Relaxed structures: Immm V3B4(112) on R-3m RbYS2(0001)

1 cell of V3B4(112) on 2 of RbYS2(0001), with [1-10] along [11-20]; the film is strained by +1.5% and −4.4% in the plane and +0.4% along its normal. The learned potential PET-MAD placed the film on the substrate, for up to three pairs of terminations. DFT then relaxed up to 6 Å on each side of the interface, with the rest of the substrate held and the rest of the film rigid, and the same atoms of each slab alone.

The interface (24 B, 6 Rb, 12 S, 18 V and 6 Y atoms), relaxed in r2SCAN+rVV10:
66
Lattice="-2.0237 3.5052 0 -6.0712 -3.5052 0 0 0 50.4" pbc="T T F"
Rb -4.074 -0.015 7.142
S -6.068 -1.164 9.214
S -2.036 -1.173 9.19
Y -2.012 1.175 10.647
Y -4.071 -2.348 10.691
S -4.036 0.01 12.154
S -0.017 -0.007 12.153
Rb -6.071 -1.168 14.463
Rb -2.024 -1.168 14.463
S -4.047 -2.337 16.795
S -2.024 1.168 16.795
Y -4.047 0 18.271
Y 0 0 18.271
S -6.071 -1.168 19.747
S -2.024 -1.168 19.747
Rb -4.047 -2.337 22.079
Rb -2.024 1.168 22.079
S -6.054 -3.492 24.378
S -4.053 0.001 24.375
Y -2.004 -1.153 25.849
Y -6.08 -1.169 25.89
S -4.032 -2.322 27.31
S -2.024 1.173 27.289
Rb -4.024 0.026 29.443
B -4.834 -1.521 32.367
V -6.413 -0.045 32.649
B -2.793 0.809 32.556
B -4.262 0.021 32.806
V -2.544 -1.331 32.912
B -2.297 2.337 33.034
V -0.658 0.935 33.079
B -5.202 0.578 34.339
B -1.204 -0.607 34.509
V -4.793 -1.502 34.588
V -2.943 0.734 34.837
B -2.642 -1.441 35.076
V -7.161 -0.538 35.052
B -0.664 0.87 35.271
B -3.628 -0.862 36.387
V -5.225 0.56 36.598
B -1.643 1.455 36.571
V -1.35 -0.713 36.83
V -5.566 -1.984 37.085
B -3.079 0.624 37.101
B -7.155 -0.567 37.297
B -4.065 1.199 38.401
V -3.63 -0.89 38.614
B -0.046 0.008 38.598
V -1.778 1.345 38.844
B -1.48 -0.827 39.117
V -5.991 0.073 39.094
B -5.561 -2.016 39.303
B -2.462 -0.249 40.42
B -6.546 -1.443 40.605
V -4.059 1.162 40.637
V -2.203 3.396 40.836
V -4.394 -1.375 41.094
B -1.912 1.231 41.149
B -6.013 0.042 41.335
V -2.448 -0.315 42.602
B -2.837 1.802 42.579
V -6.648 -1.576 42.764
B -6.956 0.592 42.837
V -4.814 0.65 43.039
B -2.349 3.314 43.133
B -4.363 -1.373 43.304

The slab of R-3m RbYS2(0001) alone (6 Rb, 12 S and 6 Y atoms), relaxed in r2SCAN+rVV10:
24
Lattice="-2.0237 3.5052 0 -6.0712 -3.5052 0 0 0 35.84" pbc="T T F"
Rb -4.074 -0.015 6.793
S -2.036 -1.173 8.841
S -6.068 -1.164 8.866
Y -4.071 -2.348 10.342
Y -2.012 1.175 10.299
S -4.036 0.01 11.806
S -0.017 -0.007 11.805
Rb -6.071 -1.168 14.114
Rb -2.024 -1.168 14.114
S -4.047 -2.337 16.446
S -2.024 1.168 16.446
Y -4.047 0 17.923
Y 0 0 17.923
S -6.071 -1.168 19.399
S -2.024 -1.168 19.399
Rb -4.047 -2.337 21.731
Rb -2.024 1.168 21.731
S -6.059 -3.497 24.061
S -4.061 -0.007 24.062
Y -2.005 -1.157 25.516
Y -6.093 -1.181 25.554
S -4.042 -2.333 27.022
S -2.027 1.167 26.998
Rb -4.027 0.013 29.009

The strained slab of Immm V3B4(112) alone (24 B and 18 V atoms), relaxed in r2SCAN+rVV10:
42
Lattice="-2.0237 3.5052 0 -6.0712 -3.5052 0 0 0 24" pbc="T T F"
B -4.819 -1.524 6.523
B -2.779 0.808 6.707
V -6.396 -0.047 6.788
B -4.247 0.019 6.942
V -2.532 -1.335 7.051
V -0.643 0.935 7.237
B -2.284 2.335 7.18
B -5.191 0.574 8.487
V -4.783 -1.507 8.737
B -1.195 -0.612 8.657
V -2.933 0.729 8.993
B -2.632 -1.446 9.225
V -7.151 -0.544 9.207
B -0.654 0.864 9.424
B -3.618 -0.868 10.538
V -5.216 0.554 10.747
B -1.633 1.449 10.724
V -1.339 -0.719 10.984
V -5.557 -1.99 11.238
B -3.07 0.617 11.254
B -7.146 -0.573 11.45
B -4.056 1.193 12.554
V -3.62 -0.896 12.767
B -0.036 0.002 12.75
V -1.769 1.338 12.996
V -5.982 0.067 13.247
B -1.471 -0.833 13.27
B -5.551 -2.022 13.456
B -2.452 -0.255 14.573
B -6.537 -1.449 14.758
V -4.049 1.156 14.79
V -2.194 3.39 14.989
V -4.385 -1.382 15.247
B -1.902 1.224 15.302
B -6.003 0.036 15.488
B -2.828 1.796 16.732
V -2.439 -0.321 16.755
V -6.638 -1.582 16.917
B -6.946 0.585 16.99
V -4.805 0.644 17.192
B -2.339 3.307 17.286
B -4.354 -1.379 17.457
